Relaxed structures: R3m KNO3(11-20) on Fm-3m PbTe(100)

4 cells of KNO3(11-20) on 5 of PbTe(100), with [1-102] along [001]; the film is strained by +3.0% and −0.5% in the plane and +0.1% along its normal. The learned potential PET-MAD placed the film on the substrate, for up to three pairs of terminations. DFT then relaxed up to 6 Å on each side of the interface, with the rest of the substrate held and the rest of the film rigid, and the same atoms of each slab alone.

The interface (K28N28O84Pb35Te35), relaxed in r2SCAN+rVV10:
210
Lattice="4.6017 4.6017 0 -13.8051 9.2034 0 0 0 53.76" pbc="T T F"
Te -2.306 2.303 6.821
Te 2.296 2.303 6.821
Te -6.907 6.905 6.821
Te -2.306 6.905 6.821
Te -6.907 11.506 6.821
Pb -0.006 0.011 6.971
Pb -4.607 4.613 6.971
Pb -0.006 4.613 6.971
Pb -9.209 9.214 6.971
Pb -4.607 9.214 6.971
Pb -2.298 2.302 9.943
Pb 2.304 2.302 9.943
Pb -6.9 6.903 9.943
Pb -2.298 6.903 9.943
Pb -6.9 11.505 9.943
Te -4.602 4.597 10.043
Te 0 4.597 10.043
Te -9.204 9.199 10.043
Te -4.602 9.199 10.043
Te -9.204 13.801 10.043
Pb 0 0 13.336
Te -2.301 2.301 13.336
Te 2.301 2.301 13.336
Pb -4.602 4.602 13.336
Pb 0 4.602 13.336
Te -6.902 6.902 13.336
Te -2.301 6.902 13.336
Pb -9.203 9.203 13.336
Pb -4.602 9.203 13.336
Te -6.902 11.504 13.336
Te 0 0 16.59
Pb -2.301 2.301 16.59
Pb 2.301 2.301 16.59
Te -4.602 4.602 16.59
Te 0 4.602 16.59
Pb -6.902 6.902 16.59
Pb -2.301 6.902 16.59
Te -9.203 9.203 16.59
Te -4.602 9.203 16.59
Pb -6.902 11.504 16.59
Pb 0 0 19.844
Te -2.301 2.301 19.844
Te 2.301 2.301 19.844
Pb -4.602 4.602 19.844
Pb 0 4.602 19.844
Te -6.902 6.902 19.844
Te -2.301 6.902 19.844
Pb -9.203 9.203 19.844
Pb -4.602 9.203 19.844
Te -6.902 11.504 19.844
Te -4.631 4.576 23.094
Te -0.013 4.592 23.101
Te -9.238 9.153 23.112
Te -4.597 9.212 23.101
Pb -11.455 11.507 23.127
Te 0.014 0.023 23.154
Pb -2.31 2.293 23.177
Pb -6.867 6.916 23.225
Pb -2.363 6.878 23.225
Pb -6.973 11.444 23.189
Pb 0.043 4.578 26.115
Pb -4.656 4.465 26.237
Pb -9.402 9.048 26.221
Pb -4.543 9.281 26.243
Pb 0.051 0.114 26.272
Te -2.327 2.276 26.313
Te -11.455 11.548 26.252
Te -6.989 11.451 26.318
Te -2.342 6.844 26.421
Te -6.882 6.945 26.474
O -4.01 4.437 28.879
O -4.717 9.82 28.936
O -0.031 2.354 28.959
O -10.179 9.407 29.028
O 4.052 4.944 29.587
K -7.481 9.674 29.557
N -3.669 9.995 29.617
N -0.629 1.585 29.743
K -1.265 4.758 29.69
K -4.754 6.916 29.713
O 0.103 7.081 29.701
O -2.815 9.08 29.667
K 2.599 2.676 29.752
N -4.406 3.707 29.838
O -10.97 7.515 29.753
N -10.853 8.742 29.869
O -8.083 6.461 30.251
O -1.301 2.059 30.693
O -11.382 9.351 30.835
O -4.653 4.256 30.94
O 0.996 4.385 31.348
O -8.95 11.338 31.333
O -2.583 6.6 31.365
O -5.601 8.98 31.426
O -8.642 9.416 32.297
K 0.127 0.13 32.377
K -3.388 2.348 32.428
O 1.502 2.533 32.365
N 1.172 3.742 32.409
K -6.868 4.668 32.382
O -1.964 4.797 32.407
N -2.325 5.997 32.43
K -10.19 7.083 32.363
N -8.975 10.625 32.365
O -5.519 7.093 32.491
N -5.644 8.335 32.507
O 1.064 4.322 33.518
O -2.388 6.61 33.526
O -9.289 11.132 33.467
O -5.767 8.955 33.588
O -1.262 1.981 34.036
O -4.714 4.282 34.036
O -8.165 6.583 34.036
O -11.616 8.884 34.036
N -1.06 1.387 35.13
K 2.36 2.367 35.131
N -4.511 3.688 35.13
K -1.092 4.668 35.131
O 3.991 4.811 35.132
N -7.963 5.989 35.13
K -4.543 6.969 35.131
O 0.54 7.112 35.132
N -11.414 8.29 35.13
K -7.994 9.27 35.131
O -2.911 9.413 35.132
O -6.362 11.714 35.132
O -1.266 1.983 36.223
O -4.718 4.284 36.223
O -8.169 6.584 36.223
O -11.62 8.885 36.223
O 1.038 4.282 36.757
O -2.413 6.583 36.757
O -5.864 8.884 36.757
O -9.315 11.184 36.757
K 0.059 0.066 37.852
K -3.392 2.367 37.852
O 1.691 2.51 37.853
N 1.241 3.688 37.851
K -6.844 4.668 37.852
O -1.761 4.811 37.853
N -2.21 5.989 37.851
K -10.295 6.969 37.852
O -5.212 7.112 37.853
N -5.662 8.29 37.851
O -8.663 9.413 37.853
N -9.113 10.591 37.851
O 1.034 4.284 38.944
O -2.417 6.584 38.944
O -5.868 8.885 38.944
O -9.319 11.186 38.944
O -1.262 1.981 39.478
O -4.714 4.282 39.478
O -8.165 6.583 39.478
O -11.616 8.884 39.478
N -1.06 1.387 40.572
K 2.36 2.367 40.573
N -4.511 3.688 40.572
K -1.092 4.668 40.573
O 3.991 4.811 40.574
N -7.963 5.989 40.572
K -4.543 6.969 40.573
O 0.54 7.112 40.574
N -11.414 8.29 40.572
K -7.994 9.27 40.573
O -2.911 9.413 40.574
O -6.362 11.714 40.574
O -1.266 1.983 41.665
O -4.718 4.284 41.665
O -8.169 6.584 41.665
O -11.62 8.885 41.665
O 1.08 4.29 42.215
O -2.371 6.59 42.215
O -5.823 8.891 42.215
O -9.274 11.192 42.215
K 0.064 0.073 43.325
K -3.388 2.374 43.325
O 1.518 2.481 43.33
N 1.21 3.693 43.308
K -6.839 4.674 43.325
O -1.934 4.782 43.33
N -2.241 5.994 43.308
K -10.29 6.975 43.325
O -5.385 7.083 43.33
N -5.692 8.295 43.308
O -8.836 9.384 43.33
N -9.144 10.596 43.308
O 1.078 4.326 44.381
O -2.373 6.627 44.381
O -5.824 8.928 44.381
O -9.276 11.228 44.381
O -1.22 2.07 44.965
O -4.671 4.371 44.965
O -8.123 6.672 44.965
O -11.574 8.973 44.965
N -0.764 1.484 45.983
K 2.432 2.437 46.032
N -4.215 3.785 45.983
K -1.019 4.738 46.032
N -7.666 6.086 45.983
K -4.47 7.039 46.032
N -11.118 8.386 45.983
K -7.922 9.34 46.032
O 3.768 4.844 46.067
O 0.317 7.145 46.067
O -3.134 9.446 46.067
O -6.585 11.747 46.067
O -0.214 2.157 46.885
O -3.666 4.458 46.885
O -7.117 6.759 46.885
O -10.568 9.06 46.885
